Relaxed structures from a DFT study of W(CO)6 adsorbed on bare Ta(110)

They can include metastable forms and reference structures, such as a clean host or a free molecule. Learned potentials proposed many of the starting structures, and made any amorphous part.

A slab (C6O6Ta64W), relaxed in r2SCAN+rVV10 with the first 32 atoms held:
77
Lattice="11.4097 0 0 -3.8032 10.7572 0 0 0 28" pbc="T T F"
Ta 0.951 1.345 5
Ta 3.803 1.345 5
Ta 6.656 1.345 5
Ta 9.508 1.345 5
Ta 0 4.034 5
Ta 2.852 4.034 5
Ta 5.705 4.034 5
Ta 8.557 4.034 5
Ta -0.951 6.723 5
Ta 1.902 6.723 5
Ta 4.754 6.723 5
Ta 7.606 6.723 5
Ta -1.902 9.412 5
Ta 0.951 9.412 5
Ta 3.803 9.412 5
Ta 6.656 9.412 5
Ta 0 0 7.329
Ta 2.852 0 7.329
Ta 5.705 0 7.329
Ta 8.557 0 7.329
Ta -0.951 2.689 7.329
Ta 1.902 2.689 7.329
Ta 4.754 2.689 7.329
Ta 7.606 2.689 7.329
Ta -1.902 5.379 7.329
Ta 0.951 5.379 7.329
Ta 3.803 5.379 7.329
Ta 6.656 5.379 7.329
Ta -2.852 8.068 7.329
Ta 0 8.068 7.329
Ta 2.852 8.068 7.329
Ta 5.705 8.068 7.329
Ta 3.799 1.339 9.627
Ta -0.007 4.035 9.646
Ta 2.836 4.022 9.638
Ta 5.678 3.999 9.618
Ta -0.94 6.746 9.633
Ta 4.736 6.7 9.613
Ta -1.881 9.435 9.629
Ta 6.677 9.432 9.631
Ta 0.943 1.347 9.655
Ta 6.665 1.344 9.652
Ta 9.506 1.346 9.693
Ta 8.546 4.022 9.666
Ta 1.889 6.729 9.658
Ta 7.617 6.729 9.66
Ta 0.967 9.421 9.667
Ta 3.805 9.423 9.659
Ta 5.701 0.084 11.914
Ta -0.941 2.742 11.944
Ta 1.892 2.66 11.885
Ta 4.697 2.673 11.88
Ta 0.946 5.338 11.881
Ta 6.547 5.282 11.905
Ta -1.876 5.42 11.933
Ta 3.764 5.393 11.944
Ta 0.061 8.049 11.906
Ta 5.726 8.03 11.891
Ta -2.722 8.11 11.919
Ta 2.8 8.145 11.922
Ta -0.913 10.748 11.885
Ta 4.73 10.741 11.937
Ta 7.595 2.667 11.996
Ta -3.78 10.734 11.978
C 7.982 4.584 13.233
C 7.228 8.868 13.245
C 5.323 6.354 13.294
O 4.168 7.138 13.293
O 6.145 9.746 13.336
O 9.04 3.71 13.395
W 7.381 6.69 14.181
C -2.188 7.203 14.825
O -1.185 7.517 15.303
C 6.314 7.785 15.485
C 7.559 5.32 15.653
O 5.662 8.388 16.204
O 7.689 4.559 16.499

A slab (C6O6Ta64W), relaxed in r2SCAN+rVV10 with the first 32 atoms held:
77
Lattice="11.4097 0 0 -3.8032 10.7572 0 0 0 28" pbc="T T F"
Ta 0.951 1.345 5
Ta 3.803 1.345 5
Ta 6.656 1.345 5
Ta 9.508 1.345 5
Ta 0 4.034 5
Ta 2.852 4.034 5
Ta 5.705 4.034 5
Ta 8.557 4.034 5
Ta -0.951 6.723 5
Ta 1.902 6.723 5
Ta 4.754 6.723 5
Ta 7.606 6.723 5
Ta -1.902 9.412 5
Ta 0.951 9.412 5
Ta 3.803 9.412 5
Ta 6.656 9.412 5
Ta 0 0 7.329
Ta 2.852 0 7.329
Ta 5.705 0 7.329
Ta 8.557 0 7.329
Ta -0.951 2.689 7.329
Ta 1.902 2.689 7.329
Ta 4.754 2.689 7.329
Ta 7.606 2.689 7.329
Ta -1.902 5.379 7.329
Ta 0.951 5.379 7.329
Ta 3.803 5.379 7.329
Ta 6.656 5.379 7.329
Ta -2.852 8.068 7.329
Ta 0 8.068 7.329
Ta 2.852 8.068 7.329
Ta 5.705 8.068 7.329
Ta 0.935 1.347 9.62
Ta 9.495 1.355 9.631
Ta 0.014 4.027 9.644
Ta 2.866 4.012 9.634
Ta -0.954 6.711 9.627
Ta 4.754 6.722 9.631
Ta -1.914 9.428 9.629
Ta 0.957 9.414 9.632
Ta 6.63 9.432 9.613
Ta 3.819 1.33 9.659
Ta 6.666 1.339 9.66
Ta 5.742 4.023 9.664
Ta 8.584 4.052 9.675
Ta 1.915 6.7 9.685
Ta 7.609 6.729 9.665
Ta 3.78 9.392 9.693
Ta -0.172 8.177 11.846
Ta 2.797 0.001 11.902
Ta 8.506 0.001 11.895
Ta 11.351 0.027 11.854
Ta 1.952 2.623 11.922
Ta 4.923 2.596 11.898
Ta -0.925 2.73 11.869
Ta 7.72 2.663 11.914
Ta 3.892 5.335 11.938
Ta 6.798 5.322 11.923
Ta 5.672 8.089 11.904
Ta 8.457 8.165 11.867
Ta 1.872 10.742 11.892
Ta -1.84 5.443 11.969
Ta 1.034 5.267 12.073
Ta 2.721 8.001 12.118
O 3.497 3.401 13.274
C 2.471 4.332 13.332
O 5.481 6.385 13.255
O -0.344 6.572 13.25
C 4.239 7.04 13.313
C 1.027 7.111 13.31
W 2.571 6.21 14.467
C 3.997 5.233 15.548
C 1.114 5.508 15.714
C 2.758 7.849 15.681
O 4.803 4.647 16.111
O 2.869 8.776 16.34
O 0.28 5.119 16.392

A slab (C6O6Ta64W), relaxed in r2SCAN+rVV10 with the first 32 atoms held:
77
Lattice="11.4097 0 0 -3.8032 10.7572 0 0 0 28" pbc="T T F"
Ta 0.951 1.345 5
Ta 3.803 1.345 5
Ta 6.656 1.345 5
Ta 9.508 1.345 5
Ta 0 4.034 5
Ta 2.852 4.034 5
Ta 5.705 4.034 5
Ta 8.557 4.034 5
Ta -0.951 6.723 5
Ta 1.902 6.723 5
Ta 4.754 6.723 5
Ta 7.606 6.723 5
Ta -1.902 9.412 5
Ta 0.951 9.412 5
Ta 3.803 9.412 5
Ta 6.656 9.412 5
Ta 0 0 7.329
Ta 2.852 0 7.329
Ta 5.705 0 7.329
Ta 8.557 0 7.329
Ta -0.951 2.689 7.329
Ta 1.902 2.689 7.329
Ta 4.754 2.689 7.329
Ta 7.606 2.689 7.329
Ta -1.902 5.379 7.329
Ta 0.951 5.379 7.329
Ta 3.803 5.379 7.329
Ta 6.656 5.379 7.329
Ta -2.852 8.068 7.329
Ta 0 8.068 7.329
Ta 2.852 8.068 7.329
Ta 5.705 8.068 7.329
Ta 9.491 1.32 9.608
Ta 3.826 1.372 9.616
Ta 0.035 4.088 9.623
Ta 2.901 4.083 9.589
Ta 1.888 6.725 9.643
Ta 4.769 6.711 9.612
Ta 3.76 9.346 9.592
Ta -1.944 9.399 9.634
Ta 0.927 9.401 9.63
Ta 6.677 1.32 9.709
Ta 0.928 1.356 9.672
Ta 5.744 4.034 9.661
Ta 8.574 4.037 9.657
Ta -0.963 6.733 9.685
Ta 7.613 6.73 9.665
Ta 6.619 9.399 9.672
Ta 2.822 0.03 11.881
Ta -0.879 2.795 11.928
Ta 2.05 2.861 11.886
Ta 3.866 5.409 11.891
Ta 6.667 5.392 11.928
Ta 2.848 7.984 11.919
Ta 5.688 7.993 11.932
Ta -0.006 8.12 11.932
Ta 4.595 10.537 11.895
Ta 1.82 10.641 11.918
Ta 11.218 0.01 12.025
Ta 4.809 2.692 11.961
Ta 7.664 2.71 12.002
Ta 0.965 5.448 12.007
Ta 9.483 5.382 11.951
Ta -2.876 8.134 12.002
C 9.416 1.458 12.962
O 4.348 0.984 13.341
C 3.162 1.715 13.276
C 0.657 3.517 13.341
C -2.509 10.053 13.319
O -0.41 4.417 13.418
O -1.463 9.121 13.383
O 8.207 1.206 13.513
W 1.183 1.435 14.033
C 2.269 0.602 15.488
C -0.089 2.091 15.493
O 2.925 0.133 16.304
O -0.782 2.506 16.303

A slab (C6O6Ta64W), relaxed in rev-vdW-DF2 with the first 32 atoms held:
77
Lattice="11.4314 0 0 -3.8105 10.7776 0 0 0 28.0532" pbc="T T F"
Ta 0.953 1.348 5.01
Ta 3.81 1.348 5.01
Ta 6.669 1.348 5.01
Ta 9.526 1.348 5.01
Ta 0 4.042 5.01
Ta 2.857 4.042 5.01
Ta 5.716 4.042 5.01
Ta 8.573 4.042 5.01
Ta -0.953 6.736 5.01
Ta 1.906 6.736 5.01
Ta 4.763 6.736 5.01
Ta 7.621 6.736 5.01
Ta -1.906 9.43 5.01
Ta 0.953 9.43 5.01
Ta 3.81 9.43 5.01
Ta 6.669 9.43 5.01
Ta 0 0 7.343
Ta 2.857 0 7.343
Ta 5.716 0 7.343
Ta 8.573 0 7.343
Ta -0.953 2.694 7.343
Ta 1.906 2.694 7.343
Ta 4.763 2.694 7.343
Ta 7.621 2.694 7.343
Ta -1.906 5.389 7.343
Ta 0.953 5.389 7.343
Ta 3.81 5.389 7.343
Ta 6.669 5.389 7.343
Ta -2.857 8.083 7.343
Ta 0 8.083 7.343
Ta 2.857 8.083 7.343
Ta 5.716 8.083 7.343
Ta 3.807 1.341 9.645
Ta 5.691 4.006 9.635
Ta 4.746 6.712 9.633
Ta -0.944 6.759 9.648
Ta -1.885 9.452 9.648
Ta 0.944 1.349 9.673
Ta 6.679 1.346 9.671
Ta 9.525 1.349 9.716
Ta -0.008 4.043 9.669
Ta 2.844 4.028 9.653
Ta 8.563 4.033 9.688
Ta 1.895 6.741 9.676
Ta 7.63 6.742 9.681
Ta 0.97 9.438 9.682
Ta 3.815 9.44 9.681
Ta 6.69 9.448 9.653
Ta 5.713 0.079 11.926
Ta 1.9 2.667 11.899
Ta 4.713 2.68 11.894
Ta 6.561 5.291 11.928
Ta 0.948 5.353 11.899
Ta 5.738 8.044 11.918
Ta -2.728 8.121 11.942
Ta 0.058 8.068 11.914
Ta 2.808 8.158 11.939
Ta -0.917 10.77 11.903
Ta -0.938 2.74 11.961
Ta 7.612 2.673 12.013
Ta -1.878 5.436 11.952
Ta 3.773 5.396 11.962
Ta -3.785 10.748 11.999
Ta 4.738 10.762 11.958
C 8.003 4.596 13.264
C 5.333 6.363 13.327
O 4.168 7.141 13.334
C 7.246 8.877 13.285
O 9.061 3.716 13.433
O 6.166 9.767 13.379
W 7.387 6.702 14.22
C -2.198 7.2 14.89
O -1.191 7.504 15.383
C 6.322 7.789 15.54
C 7.52 5.313 15.687
O 5.671 8.382 16.283
O 7.611 4.54 16.539

A slab (C6O6Ta64W), relaxed in vdW-DF2 with the first 32 atoms held:
77
Lattice="11.7143 0 0 -3.9048 11.0444 0 0 0 28.7476" pbc="T T F"
Ta 0.976 1.381 5.134
Ta 3.905 1.381 5.134
Ta 6.834 1.381 5.134
Ta 9.762 1.381 5.134
Ta 0 4.142 5.134
Ta 2.928 4.142 5.134
Ta 5.857 4.142 5.134
Ta 8.786 4.142 5.134
Ta -0.976 6.902 5.134
Ta 1.953 6.902 5.134
Ta 4.881 6.902 5.134
Ta 7.809 6.902 5.134
Ta -1.953 9.663 5.134
Ta 0.976 9.663 5.134
Ta 3.905 9.663 5.134
Ta 6.834 9.663 5.134
Ta 0 0 7.525
Ta 2.928 0 7.525
Ta 5.857 0 7.525
Ta 8.786 0 7.525
Ta -0.976 2.761 7.525
Ta 1.953 2.761 7.525
Ta 4.881 2.761 7.525
Ta 7.809 2.761 7.525
Ta -1.953 5.523 7.525
Ta 0.976 5.523 7.525
Ta 3.905 5.523 7.525
Ta 6.834 5.523 7.525
Ta -2.928 8.283 7.525
Ta 0 8.283 7.525
Ta 2.928 8.283 7.525
Ta 5.857 8.283 7.525
Ta 0.971 1.388 9.902
Ta 3.901 1.372 9.879
Ta 6.841 1.375 9.901
Ta -0.009 4.148 9.905
Ta 2.915 4.124 9.89
Ta 5.838 4.109 9.884
Ta 8.771 4.135 9.92
Ta -0.971 6.93 9.884
Ta 1.941 6.905 9.92
Ta 4.865 6.873 9.871
Ta 7.814 6.909 9.937
Ta -1.935 9.686 9.886
Ta 0.994 9.668 9.925
Ta 3.909 9.67 9.92
Ta 6.857 9.686 9.882
Ta 9.76 1.386 9.957
Ta 5.859 0.083 12.219
Ta 1.94 2.727 12.188
Ta 4.83 2.75 12.175
Ta -0.95 2.816 12.24
Ta 0.965 5.48 12.193
Ta 3.869 5.52 12.243
Ta -1.925 5.587 12.234
Ta 5.885 8.246 12.192
Ta -2.809 8.333 12.249
Ta 0.05 8.264 12.205
Ta 2.866 8.372 12.224
Ta -0.943 11.031 12.185
Ta 4.841 11.032 12.238
Ta 0.04 0 12.271
Ta 7.781 2.711 12.286
Ta 6.724 5.426 12.259
C 8.211 4.668 13.527
C 5.441 6.55 13.637
O 4.24 7.306 13.635
C 7.418 9.136 13.573
O 6.34 10.047 13.677
O 9.269 3.811 13.758
W 7.475 6.94 14.636
C -2.389 7.375 15.436
C 6.423 8.117 15.93
O -1.382 7.632 15.956
C 7.389 5.444 16.063
O 5.795 8.762 16.653
O 7.33 4.625 16.874

A slab (C6O6Ta64W), relaxed in rev-vdW-DF2 with the first 32 atoms held:
77
Lattice="11.4314 0 0 -3.8105 10.7776 0 0 0 28.0532" pbc="T T F"
Ta 0.953 1.348 5.01
Ta 3.81 1.348 5.01
Ta 6.669 1.348 5.01
Ta 9.526 1.348 5.01
Ta 0 4.042 5.01
Ta 2.857 4.042 5.01
Ta 5.716 4.042 5.01
Ta 8.573 4.042 5.01
Ta -0.953 6.736 5.01
Ta 1.906 6.736 5.01
Ta 4.763 6.736 5.01
Ta 7.621 6.736 5.01
Ta -1.906 9.43 5.01
Ta 0.953 9.43 5.01
Ta 3.81 9.43 5.01
Ta 6.669 9.43 5.01
Ta 0 0 7.343
Ta 2.857 0 7.343
Ta 5.716 0 7.343
Ta 8.573 0 7.343
Ta -0.953 2.694 7.343
Ta 1.906 2.694 7.343
Ta 4.763 2.694 7.343
Ta 7.621 2.694 7.343
Ta -1.906 5.389 7.343
Ta 0.953 5.389 7.343
Ta 3.81 5.389 7.343
Ta 6.669 5.389 7.343
Ta -2.857 8.083 7.343
Ta 0 8.083 7.343
Ta 2.857 8.083 7.343
Ta 5.716 8.083 7.343
Ta 9.516 1.327 9.617
Ta 3.83 1.374 9.635
Ta 0.028 4.083 9.649
Ta 2.898 4.089 9.609
Ta 4.771 6.73 9.634
Ta 3.773 9.374 9.624
Ta 6.686 1.329 9.719
Ta 0.938 1.352 9.687
Ta 5.749 4.045 9.676
Ta 8.586 4.045 9.685
Ta -0.965 6.739 9.709
Ta 1.886 6.735 9.663
Ta 7.627 6.743 9.683
Ta -1.942 9.418 9.656
Ta 0.933 9.421 9.658
Ta 6.636 9.419 9.679
Ta 2.833 0.024 11.904
Ta 2.047 2.854 11.909
Ta 3.858 5.42 11.899
Ta 6.67 5.41 11.93
Ta 2.849 8.006 11.924
Ta 5.687 8.046 11.928
Ta 4.64 10.629 11.896
Ta 1.849 10.672 11.936
Ta 11.261 0.007 12.033
Ta 4.809 2.699 11.975
Ta 7.643 2.727 12.018
Ta -0.904 2.764 11.976
Ta 0.956 5.438 12.023
Ta 9.492 5.387 11.969
Ta 0.005 8.12 11.95
Ta 8.549 8.148 12.018
C 9.368 1.527 13.075
C 3.169 1.709 13.31
O 4.369 0.995 13.379
C 0.65 3.502 13.376
O -1.467 9.122 13.424
C -2.507 10.066 13.356
O -0.41 4.415 13.463
O 8.188 1.228 13.622
W 1.191 1.422 14.071
C 2.27 0.579 15.538
C -0.105 2.041 15.537
O 2.916 0.103 16.369
O -0.804 2.432 16.366

A slab (C6O6Ta64W), relaxed in vdW-DF2 with the first 32 atoms held:
77
Lattice="11.7143 0 0 -3.9048 11.0444 0 0 0 28.7476" pbc="T T F"
Ta 0.976 1.381 5.134
Ta 3.905 1.381 5.134
Ta 6.834 1.381 5.134
Ta 9.762 1.381 5.134
Ta 0 4.142 5.134
Ta 2.928 4.142 5.134
Ta 5.857 4.142 5.134
Ta 8.786 4.142 5.134
Ta -0.976 6.902 5.134
Ta 1.953 6.902 5.134
Ta 4.881 6.902 5.134
Ta 7.809 6.902 5.134
Ta -1.953 9.663 5.134
Ta 0.976 9.663 5.134
Ta 3.905 9.663 5.134
Ta 6.834 9.663 5.134
Ta 0 0 7.525
Ta 2.928 0 7.525
Ta 5.857 0 7.525
Ta 8.786 0 7.525
Ta -0.976 2.761 7.525
Ta 1.953 2.761 7.525
Ta 4.881 2.761 7.525
Ta 7.809 2.761 7.525
Ta -1.953 5.523 7.525
Ta 0.976 5.523 7.525
Ta 3.905 5.523 7.525
Ta 6.834 5.523 7.525
Ta -2.928 8.283 7.525
Ta 0 8.283 7.525
Ta 2.928 8.283 7.525
Ta 5.857 8.283 7.525
Ta 0.97 1.377 9.915
Ta 3.924 1.41 9.867
Ta 9.76 1.364 9.866
Ta 8.8 4.15 9.925
Ta 0.023 4.165 9.909
Ta 2.958 4.189 9.852
Ta 5.885 4.161 9.909
Ta -0.981 6.892 9.949
Ta 1.931 6.898 9.906
Ta 4.883 6.911 9.873
Ta 7.819 6.912 9.913
Ta -1.983 9.642 9.885
Ta 3.875 9.624 9.885
Ta 6.8 9.649 9.902
Ta 0.964 9.653 9.902
Ta 6.848 1.371 9.962
Ta 2.911 0.005 12.169
Ta 4.899 2.782 12.242
Ta 2.085 2.9 12.212
Ta 3.931 5.563 12.171
Ta 6.826 5.593 12.211
Ta 2.915 8.215 12.212
Ta 0.026 8.295 12.234
Ta 5.817 8.291 12.206
Ta 1.922 10.937 12.222
Ta 4.808 10.975 12.178
Ta 7.747 2.887 12.265
Ta 0.97 5.546 12.316
Ta 9.724 5.515 12.256
Ta 8.765 8.321 12.3
Ta 7.706 11.026 12.278
Ta 10.727 2.761 12.355
C 9.384 1.738 13.494
C 3.251 1.724 13.604
O 4.495 1.055 13.683
C 0.666 3.541 13.697
O -1.517 9.327 13.741
C -2.557 10.286 13.666
O -0.374 4.482 13.821
O 8.25 1.332 14.002
W 1.267 1.412 14.427
C 2.365 0.552 15.932
C -0.133 1.904 15.911
O 10.848 2.209 16.749
O 2.999 0.077 16.773
